Relaxed surfaces of Cu2NiO3 (Pmmn)

Miller indices refer to the conventional cell with roughly a = 4.0 Å, b = 9.3 Å, c = 3.1 Å. A slab's termination, or an adsorbate's site, needn't be the most stable one. Unless it was free, the lattice is the bulk crystal's, which may come from another functional.

A (100) slab with S added as an adsorbate (Cu32Ni16O48S, net moment 0.1 μB), relaxed in r2SCAN with the first 48 atoms held:
97
Lattice="6.2857 0 0 0 9.3388 0 0 0 28.1074" pbc="T T F"
Cu 0.573 0.766 5.838
Cu 3.716 0.766 5.838
O 1.559 2.335 5.784
O 4.702 2.335 5.784
Cu 0.573 3.903 5.838
Cu 3.716 3.903 5.838
O 2.932 5.626 5.845
O 6.075 5.626 5.845
Ni 1.288 7.004 5.843
Ni 4.431 7.004 5.843
O 2.932 8.382 5.845
O 6.075 8.382 5.845
O 0.32 0.942 7.847
O 3.463 0.942 7.847
Ni 1.927 2.335 7.779
Ni 5.07 2.335 7.779
O 0.32 3.728 7.847
O 3.463 3.728 7.847
Cu 2.678 5.498 7.806
Cu 5.821 5.498 7.806
O 1.519 7.004 7.833
O 4.662 7.004 7.833
Cu 2.678 8.511 7.806
Cu 5.821 8.511 7.806
Cu 0.522 0.819 9.806
Cu 3.665 0.819 9.806
O 1.669 2.335 9.801
O 4.812 2.335 9.801
Cu 0.522 3.85 9.806
Cu 3.665 3.85 9.806
O 2.814 5.586 9.82
O 5.957 5.586 9.82
Ni 1.201 7.004 9.807
Ni 4.344 7.004 9.807
O 2.814 8.422 9.82
O 5.957 8.422 9.82
O 0.372 0.916 11.795
O 3.515 0.916 11.795
Ni 1.99 2.335 11.804
Ni 5.133 2.335 11.804
O 0.372 3.753 11.795
O 3.515 3.753 11.795
Cu 2.629 5.485 11.815
Cu 5.772 5.485 11.815
O 1.475 7.004 11.813
O 4.618 7.004 11.813
Cu 2.629 8.524 11.815
Cu 5.772 8.524 11.815
Cu 0.558 0.813 13.795
Cu 3.699 0.814 13.795
O 1.711 2.336 13.793
O 4.85 2.337 13.792
Cu 0.561 3.856 13.794
Cu 3.698 3.855 13.791
O 2.813 5.585 13.816
O 5.957 5.584 13.812
Ni 1.196 7.005 13.802
Ni 4.339 7.006 13.803
O 2.814 8.422 13.808
O 5.956 8.421 13.808
O 0.383 0.926 15.784
O 3.515 0.923 15.789
Ni 1.981 2.334 15.803
Ni 5.132 2.334 15.793
O 0.372 3.76 15.791
O 3.511 3.754 15.781
Cu 2.665 5.492 15.813
Cu 5.801 5.488 15.802
O 1.517 6.999 15.799
O 4.654 6.994 15.802
Cu 2.669 8.516 15.804
Cu 5.815 8.515 15.803
Cu 0.5 0.821 17.805
Cu 3.654 0.815 17.795
O 1.66 2.34 17.782
O 4.811 2.331 17.755
Cu 3.646 3.834 17.786
Cu 0.513 3.859 17.809
O 2.857 5.611 17.779
O 6.023 5.634 17.771
Ni 1.26 7.019 17.803
Ni 4.414 7.031 17.826
O 2.868 8.379 17.781
O 6.025 8.396 17.758
Cu 5.62 5.435 19.745
O 3.48 0.971 19.756
O 0.252 1.055 19.76
Ni 1.904 2.277 19.762
Ni 5.046 2.337 19.752
O 3.441 3.58 19.77
O 0.194 3.746 19.759
O 4.732 7.08 19.828
Cu 2.699 5.244 19.881
O 1.721 6.839 19.917
Cu 2.875 8.514 19.863
Cu 5.863 8.62 19.97
S 1.247 7.773 21.268

A (100) slab with S added as an adsorbate (Cu32Ni16O48S, net moment 0.2 μB), relaxed in r2SCAN with the first 48 atoms held:
97
Lattice="6.2857 0 0 0 9.3388 0 0 0 28.1074" pbc="T T F"
Cu 0.573 0.766 5.838
Cu 3.716 0.766 5.838
O 1.559 2.335 5.784
O 4.702 2.335 5.784
Cu 0.573 3.903 5.838
Cu 3.716 3.903 5.838
O 2.932 5.626 5.845
O 6.075 5.626 5.845
Ni 1.288 7.004 5.843
Ni 4.431 7.004 5.843
O 2.932 8.382 5.845
O 6.075 8.382 5.845
O 0.32 0.942 7.847
O 3.463 0.942 7.847
Ni 1.927 2.335 7.779
Ni 5.07 2.335 7.779
O 0.32 3.728 7.847
O 3.463 3.728 7.847
Cu 2.678 5.498 7.806
Cu 5.821 5.498 7.806
O 1.519 7.004 7.833
O 4.662 7.004 7.833
Cu 2.678 8.511 7.806
Cu 5.821 8.511 7.806
Cu 0.522 0.819 9.806
Cu 3.665 0.819 9.806
O 1.669 2.335 9.801
O 4.812 2.335 9.801
Cu 0.522 3.85 9.806
Cu 3.665 3.85 9.806
O 2.814 5.586 9.82
O 5.957 5.586 9.82
Ni 1.201 7.004 9.807
Ni 4.344 7.004 9.807
O 2.814 8.422 9.82
O 5.957 8.422 9.82
O 0.372 0.916 11.795
O 3.515 0.916 11.795
Ni 1.99 2.335 11.804
Ni 5.133 2.335 11.804
O 0.372 3.753 11.795
O 3.515 3.753 11.795
Cu 2.629 5.485 11.815
Cu 5.772 5.485 11.815
O 1.475 7.004 11.813
O 4.618 7.004 11.813
Cu 2.629 8.524 11.815
Cu 5.772 8.524 11.815
Cu 0.558 0.814 13.8
Cu 3.697 0.817 13.792
O 1.709 2.335 13.796
O 4.852 2.335 13.794
Cu 0.557 3.855 13.801
Cu 3.699 3.853 13.792
O 2.814 5.583 13.811
O 5.956 5.583 13.809
Ni 1.191 7.003 13.798
Ni 4.34 7.004 13.801
O 2.813 8.424 13.81
O 5.957 8.425 13.809
O 0.378 0.922 15.798
O 3.503 0.921 15.782
Ni 1.966 2.336 15.813
Ni 5.134 2.333 15.798
O 0.376 3.748 15.802
O 3.503 3.751 15.781
Cu 2.654 5.487 15.797
Cu 5.81 5.49 15.812
O 1.511 7 15.789
O 4.658 7.004 15.789
Cu 2.655 8.519 15.793
Cu 5.81 8.52 15.809
O 2.84 5.607 17.748
O 2.836 8.397 17.738
Cu 0.501 0.805 17.832
Cu 3.637 0.83 17.785
O 1.645 2.338 17.8
O 4.815 2.33 17.76
Cu 3.643 3.831 17.781
Cu 0.496 3.869 17.837
O 6.006 5.631 17.78
Ni 1.253 7.009 17.807
Ni 4.391 7.008 17.786
O 6.008 8.385 17.773
O 0.258 0.979 19.791
O 3.468 1.028 19.763
Ni 1.899 2.327 19.779
Ni 5.073 2.334 19.76
O 3.46 3.628 19.76
O 0.246 3.703 19.792
Cu 2.905 5.388 19.847
O 4.57 7.027 19.761
O 1.872 7 19.937
Cu 2.981 8.579 19.871
Cu 5.757 5.487 19.951
Cu 5.779 8.537 19.951
S 0.733 7.006 21.196

A (100) slab with S added as an adsorbate (Cu32Ni16O48S, net moment 0.7 μB), relaxed in r2SCAN with the first 48 atoms held:
97
Lattice="6.2857 0 0 0 9.3388 0 0 0 28.1074" pbc="T T F"
Cu 0.573 0.766 5.838
Cu 3.716 0.766 5.838
O 1.559 2.335 5.784
O 4.702 2.335 5.784
Cu 0.573 3.903 5.838
Cu 3.716 3.903 5.838
O 2.932 5.626 5.845
O 6.075 5.626 5.845
Ni 1.288 7.004 5.843
Ni 4.431 7.004 5.843
O 2.932 8.382 5.845
O 6.075 8.382 5.845
O 0.32 0.942 7.847
O 3.463 0.942 7.847
Ni 1.927 2.335 7.779
Ni 5.07 2.335 7.779
O 0.32 3.728 7.847
O 3.463 3.728 7.847
Cu 2.678 5.498 7.806
Cu 5.821 5.498 7.806
O 1.519 7.004 7.833
O 4.662 7.004 7.833
Cu 2.678 8.511 7.806
Cu 5.821 8.511 7.806
Cu 0.522 0.819 9.806
Cu 3.665 0.819 9.806
O 1.669 2.335 9.801
O 4.812 2.335 9.801
Cu 0.522 3.85 9.806
Cu 3.665 3.85 9.806
O 2.814 5.586 9.82
O 5.957 5.586 9.82
Ni 1.201 7.004 9.807
Ni 4.344 7.004 9.807
O 2.814 8.422 9.82
O 5.957 8.422 9.82
O 0.372 0.916 11.795
O 3.515 0.916 11.795
Ni 1.99 2.335 11.804
Ni 5.133 2.335 11.804
O 0.372 3.753 11.795
O 3.515 3.753 11.795
Cu 2.629 5.485 11.815
Cu 5.772 5.485 11.815
O 1.475 7.004 11.813
O 4.618 7.004 11.813
Cu 2.629 8.524 11.815
Cu 5.772 8.524 11.815
Cu 0.554 0.812 13.8
Cu 3.702 0.811 13.802
O 1.708 2.327 13.795
O 4.854 2.332 13.794
Cu 0.56 3.854 13.791
Cu 3.701 3.851 13.792
O 2.816 5.583 13.802
O 5.958 5.587 13.806
Ni 1.191 7.016 13.801
Ni 4.335 7.011 13.802
O 2.812 8.426 13.811
O 5.953 8.43 13.81
O 0.372 0.926 15.792
O 3.53 0.919 15.802
Ni 1.986 2.318 15.807
Ni 5.13 2.333 15.805
O 3.512 3.739 15.781
O 0.369 3.751 15.773
Cu 2.659 5.498 15.771
Cu 5.794 5.492 15.789
O 1.508 7.021 15.792
O 4.65 7.009 15.796
Cu 2.675 8.524 15.826
Cu 5.813 8.515 15.82
O 2.833 5.617 17.686
O 5.994 5.6 17.733
Cu 0.513 0.755 17.821
Cu 3.687 0.828 17.826
O 1.64 2.291 17.777
O 4.832 2.355 17.793
Cu 0.531 3.844 17.768
Cu 3.66 3.882 17.777
Ni 1.242 7.002 17.8
Ni 4.387 7.017 17.828
O 2.884 8.408 17.818
O 6.007 8.375 17.768
Ni 1.978 2.499 19.738
O 0.315 3.721 19.736
Cu 5.559 5.226 19.73
O 3.393 1.078 19.759
Ni 5.015 2.4 19.785
O 3.481 3.802 19.762
O 4.474 6.704 19.842
O 1.527 7.009 19.773
Cu 2.466 8.704 19.838
O 0.38 1.204 19.887
Cu 2.713 5.566 19.864
Cu 5.951 7.747 20.345
S 0.705 0.116 21.122

A (100) slab with S added as an adsorbate (Cu32Ni16O48S), relaxed in r2SCAN with the first 48 atoms held:
97
Lattice="6.2857 0 0 0 9.3388 0 0 0 28.1074" pbc="T T F"
Cu 0.573 0.766 5.838
Cu 3.716 0.766 5.838
O 1.559 2.335 5.784
O 4.702 2.335 5.784
Cu 0.573 3.903 5.838
Cu 3.716 3.903 5.838
O 2.932 5.626 5.845
O 6.075 5.626 5.845
Ni 1.288 7.004 5.843
Ni 4.431 7.004 5.843
O 2.932 8.382 5.845
O 6.075 8.382 5.845
O 0.32 0.942 7.847
O 3.463 0.942 7.847
Ni 1.927 2.335 7.779
Ni 5.07 2.335 7.779
O 0.32 3.728 7.847
O 3.463 3.728 7.847
Cu 2.678 5.498 7.806
Cu 5.821 5.498 7.806
O 1.519 7.004 7.833
O 4.662 7.004 7.833
Cu 2.678 8.511 7.806
Cu 5.821 8.511 7.806
Cu 0.522 0.819 9.806
Cu 3.665 0.819 9.806
O 1.669 2.335 9.801
O 4.812 2.335 9.801
Cu 0.522 3.85 9.806
Cu 3.665 3.85 9.806
O 2.814 5.586 9.82
O 5.957 5.586 9.82
Ni 1.201 7.004 9.807
Ni 4.344 7.004 9.807
O 2.814 8.422 9.82
O 5.957 8.422 9.82
O 0.372 0.916 11.795
O 3.515 0.916 11.795
Ni 1.99 2.335 11.804
Ni 5.133 2.335 11.804
O 0.372 3.753 11.795
O 3.515 3.753 11.795
Cu 2.629 5.485 11.815
Cu 5.772 5.485 11.815
O 1.475 7.004 11.813
O 4.618 7.004 11.813
Cu 2.629 8.524 11.815
Cu 5.772 8.524 11.815
Cu 0.559 0.814 13.797
Cu 3.697 0.817 13.795
O 1.712 2.327 13.807
O 4.854 2.336 13.792
Cu 0.566 3.851 13.797
Cu 3.694 3.853 13.791
O 2.808 5.585 13.802
O 5.961 5.578 13.813
Ni 1.19 7.015 13.798
Ni 4.333 7.002 13.797
O 2.811 8.425 13.812
O 5.952 8.432 13.809
O 0.373 0.92 15.795
O 3.52 0.934 15.791
Ni 1.981 2.323 15.841
Ni 5.134 2.346 15.79
O 0.394 3.737 15.802
O 3.496 3.751 15.784
Cu 2.628 5.502 15.767
Cu 5.818 5.476 15.802
O 1.486 7.031 15.797
O 4.657 6.986 15.785
Cu 2.659 8.534 15.816
Cu 5.8 8.508 15.797
O 2.802 5.629 17.695
Cu 0.469 0.761 17.811
Cu 3.683 0.868 17.783
O 4.846 2.394 17.762
Cu 0.549 3.81 17.821
Cu 3.675 3.917 17.763
O 6.011 5.577 17.756
Ni 1.235 7.025 17.827
Ni 4.357 6.968 17.779
O 2.889 8.423 17.793
O 5.953 8.37 17.764
O 1.633 2.239 17.89
O 3.53 1.118 19.721
O 3.521 3.917 19.726
O 6.118 0.792 19.85
Ni 5.02 2.482 19.756
O 0.355 3.703 19.793
Cu 5.784 5.371 19.775
Cu 2.737 5.681 19.801
O 4.565 6.766 19.813
O 1.547 7.105 19.802
Cu 5.367 8.407 19.804
Cu 2.448 8.805 19.799
Ni 2.119 2.524 19.878
S 1.063 0.848 20.993
